Relaxed structures: Fm-3m Ar(100) on I4/mmm RbAgO(110)

6 cells of Ar(100) on 2 of RbAgO(110), with [01-1] along [1-1-1]; the film is strained by +4.8% and −3.8% in the plane and −0.5% along its normal. The learned potential PET-MAD placed the film on the substrate, for up to three pairs of terminations. DFT then relaxed up to 6 Å on each side of the interface, with the rest of the substrate held and the rest of the film rigid, and the same atoms of each slab alone.

The interface (Ag24Ar42O24Rb24), relaxed in r2SCAN+rVV10:
114
Lattice="-2.8728 7.0481 0 -8.6185 -7.0481 0 0 0 51.84" pbc="T T F"
Rb -8.615 -4.753 6.705
Rb -5.739 -2.295 6.706
Rb -5.742 2.295 6.705
Rb -2.866 4.753 6.706
O -8.611 -2.053 7.034
O -2.865 -2.053 7.034
Ag -8.615 0 7.011
Ag -2.87 0 7.011
O -8.617 2.053 7.038
O -2.871 2.053 7.038
Ag -8.613 -2.065 9.079
Ag -2.868 -2.065 9.079
Ag -8.617 2.071 9.082
Ag -2.871 2.071 9.082
O -8.618 -2.046 11.128
O -2.873 -2.046 11.128
Ag -8.618 0 11.137
Ag -2.873 0 11.137
O -8.618 2.046 11.128
O -2.873 2.046 11.128
Rb -8.618 -4.84 11.29
Rb -5.746 -2.209 11.29
Rb -5.746 2.209 11.29
Rb -2.873 4.84 11.29
Rb -8.618 -2.209 13.921
Rb -2.873 -2.209 13.921
Rb -8.618 2.209 13.921
Rb -2.873 2.209 13.921
O -8.618 -5.002 14.084
O -5.746 -2.046 14.084
Ag -5.746 0 14.075
Ag 0 0 14.075
O -5.746 2.046 14.084
O -2.873 5.002 14.084
Ag -8.618 -4.993 16.13
Ag -5.746 -2.055 16.13
Ag -5.746 2.055 16.13
Ag -2.873 4.993 16.13
O -8.618 -5.002 18.176
O -5.746 -2.046 18.176
Ag -5.746 0 18.185
Ag 0 0 18.185
O -5.746 2.046 18.176
O -2.873 5.002 18.176
Rb -8.618 -2.209 18.338
Rb -2.873 -2.209 18.338
Rb -8.618 2.209 18.338
Rb -2.873 2.209 18.338
Rb -8.618 -4.84 20.97
Rb -5.746 -2.209 20.97
Rb -5.746 2.209 20.97
Rb -2.873 4.84 20.97
O -8.617 -2.047 21.136
O -2.872 -2.046 21.14
Ag -8.618 0 21.131
Ag -2.873 0 21.129
O -8.62 2.046 21.146
O -2.874 2.046 21.146
Ag -8.614 -2.063 23.186
Ag -2.876 -2.054 23.189
Ag -2.869 2.045 23.196
Ag -8.629 2.051 23.196
O -8.616 -2.056 25.232
O -2.879 -2.057 25.238
Ag -8.618 -0.011 25.25
O -8.629 2.036 25.245
O -2.868 2.035 25.245
Ag -2.873 -0.011 25.26
Rb -5.75 -2.303 25.515
Rb -5.748 2.28 25.468
Rb -2.874 4.75 25.474
Rb -8.622 -4.757 25.552
Ar -5.433 0.203 28.476
Ar -3.996 -3.259 28.575
Ar -8.195 -2.519 28.61
Ar -9.603 1.079 28.698
Ar -1.834 1.166 28.868
Ar -3.332 4.657 29.05
Ar -7.517 -0.13 31.431
Ar -6.099 -3.585 31.473
Ar -3.333 -1.095 31.533
Ar -4.833 2.381 31.549
Ar -9.798 -3.766 31.795
Ar -11.197 -0.208 31.803
Ar -7.427 -4.995 34.42
Ar -8.863 -1.471 34.42
Ar -5.512 -0.296 34.42
Ar -2.16 0.879 34.42
Ar -6.948 3.228 34.42
Ar -3.596 4.403 34.42
Ar -9.821 -3.82 36.994
Ar -6.469 -2.645 36.994
Ar -3.118 -1.471 36.994
Ar -11.257 -0.296 36.994
Ar -7.906 0.879 36.994
Ar -4.554 2.054 36.994
Ar -7.427 -4.995 39.569
Ar -8.863 -1.471 39.569
Ar -5.512 -0.296 39.569
Ar -2.16 0.879 39.569
Ar -6.948 3.228 39.569
Ar -3.596 4.403 39.569
Ar -9.842 -3.832 42.277
Ar -6.49 -2.657 42.277
Ar -3.139 -1.483 42.277
Ar -11.278 -0.308 42.277
Ar -7.927 0.867 42.277
Ar -4.575 2.042 42.277
Ar -7.466 -5.007 45.004
Ar -8.902 -1.483 45.004
Ar -5.551 -0.309 45.004
Ar -2.199 0.866 45.004
Ar -6.987 3.216 45.004
Ar -3.636 4.39 45.004

The strained slab of Fm-3m Ar(100) alone (Ar42), relaxed in r2SCAN+rVV10:
42
Lattice="-2.8728 7.0481 0 -8.6185 -7.0481 0 0 0 30.24" pbc="T T F"
Ar -6.848 3.644 6.734
Ar -5.406 0.14 6.755
Ar -7.979 -2.929 7
Ar -9.399 0.595 7.005
Ar -1.774 1.121 7.339
Ar -3.233 4.669 7.316
Ar -5.934 -4.128 9.787
Ar -3.563 -1.091 9.769
Ar -7.373 -0.585 9.798
Ar -4.995 2.442 9.798
Ar -9.812 -3.732 10.202
Ar -11.251 -0.212 10.194
Ar -7.339 -5.029 12.922
Ar -8.776 -1.505 12.922
Ar -5.424 -0.33 12.922
Ar -2.072 0.845 12.922
Ar -6.86 3.194 12.922
Ar -3.509 4.369 12.922
Ar -9.733 -3.854 15.497
Ar -6.382 -2.679 15.497
Ar -3.03 -1.504 15.497
Ar -11.17 -0.33 15.497
Ar -7.818 0.845 15.497
Ar -4.466 2.02 15.497
Ar -7.339 -5.029 18.072
Ar -8.776 -1.505 18.072
Ar -5.424 -0.33 18.072
Ar -2.072 0.845 18.072
Ar -6.86 3.194 18.072
Ar -3.509 4.369 18.072
Ar -9.754 -3.866 20.78
Ar -6.403 -2.691 20.78
Ar -3.051 -1.516 20.78
Ar -11.191 -0.342 20.78
Ar -7.839 0.833 20.78
Ar -4.488 2.008 20.78
Ar -7.378 -5.041 23.506
Ar -8.815 -1.517 23.506
Ar -5.463 -0.343 23.506
Ar -2.112 0.832 23.506
Ar -6.9 3.182 23.506
Ar -3.548 4.356 23.506
